Relaxed crystal structures

Gd2Ga3Ge (P-6m2), relaxed in r2SCAN:
{"group": "P-6m2", "cell": {"a": 4.19, "c": 8.294}, "sites": [["Gd", "2g", 0, 0, 0.2495], ["Ga", "1c", "1/3", "2/3", 0], ["Ga", "1d", "1/3", "2/3", 0.5], ["Ga", "1e", "2/3", "1/3", 0], ["Ge", "1f", "2/3", "1/3", 0.5]]}

Cr6GaGe (Pm-3), relaxed in r2SCAN:
{"group": "Pm-3", "cell": {"a": 4.715}, "sites": [["Ga", "1a", 0, 0, 0], ["Ge", "1b", 0.5, 0.5, 0.5], ["Cr", "6f", 0.2506, 0, 0.5]]}

Cr6GaGe (Pm-3), no spin, relaxed in r2SCAN:
{"group": "Pm-3", "cell": {"a": 4.55}, "sites": [["Ga", "1a", 0, 0, 0], ["Ge", "1b", 0.5, 0.5, 0.5], ["Cr", "6f", 0.2502, 0, 0.5]]}

Cu6GaGe (Pmm2), relaxed in r2SCAN:
{"group": "Pmm2", "cell": {"a": 5.209, "b": 4.163, "c": 4.523}, "sites": [["Ge", "1a", 0, 0, 0.333], ["Cu", "1c", 0.5, 0, 0.3358], ["Cu", "2e", 0.2516, 0, 0.8381], ["Ga", "1d", 0.5, 0.5, 0.6759], ["Cu", "1b", 0, 0.5, 0.6671], ["Cu", "2f", 0.2495, 0.5, 0.1663]]}

Co4Ga4Ge (R-3m), relaxed in r2SCAN:
{"group": "R-3m", "cell": {"a": 3.998, "c": 24.349}, "sites": [["Ge", "3a", 0, 0, 0], ["Co", "6c", 0, 0, 0.0951], ["Ga", "6c", 0, 0, 0.1955], ["Co", "6c", 0, 0, 0.3012], ["Ga", "6c", 0, 0, 0.4078]]}

Ni3Ga4Ge3 (Im-3m), relaxed in r2SCAN:
{"group": "Im-3m", "cell": {"a": 8.419}, "sites": [["Ni", "12e", 0.3493, 0, 0], ["Ge", "12d", 0.25, 0, 0.5], ["Ga", "16f", 0.1625, 0.1625, 0.1625]]}

Ni3Ga3Ge4 (Im-3m), no spin, relaxed in r2SCAN:
{"group": "Im-3m", "cell": {"a": 8.41}, "sites": [["Ni", "12e", 0.3415, 0, 0], ["Ga", "12d", 0.25, 0, 0.5], ["Ge", "16f", 0.1649, 0.1649, 0.1649]]}

Co9Ga8Ge2 (R-3m), relaxed in r2SCAN:
{"group": "R-3m", "cell": {"a": 4.022, "c": 49.037}, "sites": [["Ga", "6c", 0, 0, 0.0451], ["Co", "6c", 0, 0, 0.0976], ["Ga", "6c", 0, 0, 0.1499], ["Co", "6c", 0, 0, 0.2017], ["Ge", "6c", 0, 0, 0.2505], ["Co", "6c", 0, 0, 0.2978], ["Ga", "6c", 0, 0, 0.3475], ["Co", "6c", 0, 0, 0.3997], ["Ga", "6c", 0, 0, 0.4503], ["Co", "3b", 0, 0, 0.5]]}

Co9Ga8Ge2 (R-3m), no spin, relaxed in r2SCAN:
{"group": "R-3m", "cell": {"a": 4.015, "c": 48.918}, "sites": [["Ga", "6c", 0, 0, 0.0451], ["Co", "6c", 0, 0, 0.0985], ["Ga", "6c", 0, 0, 0.1499], ["Co", "6c", 0, 0, 0.2011], ["Ge", "6c", 0, 0, 0.2504], ["Co", "6c", 0, 0, 0.2976], ["Ga", "6c", 0, 0, 0.3476], ["Co", "6c", 0, 0, 0.4003], ["Ga", "6c", 0, 0, 0.4503], ["Co", "3b", 0, 0, 0.5]]}

Co7Ga6Ge2 (R-3m), relaxed in r2SCAN:
{"group": "R-3m", "cell": {"a": 8.024, "c": 9.89}, "sites": [["Co", "3b", 0, 0, 0.5], ["Co", "9e", 0.5, 0, 0], ["Co", "9d", 0.5, 0, 0.5], ["Ge", "6c", 0, 0, 0.2511], ["Ga", "18h", 0.1638, 0.3276, 0.0822]]}

Co6Ga5Ge2 (R-3m), relaxed in r2SCAN:
{"group": "R-3m", "cell": {"a": 4.022, "c": 34.237}, "sites": [["Ga", "6c", 0, 0, 0.0653], ["Co", "6c", 0, 0, 0.1418], ["Ge", "6c", 0, 0, 0.2142], ["Co", "6c", 0, 0, 0.2827], ["Ga", "6c", 0, 0, 0.3538], ["Co", "6c", 0, 0, 0.4279], ["Ga", "3b", 0, 0, 0.5]]}
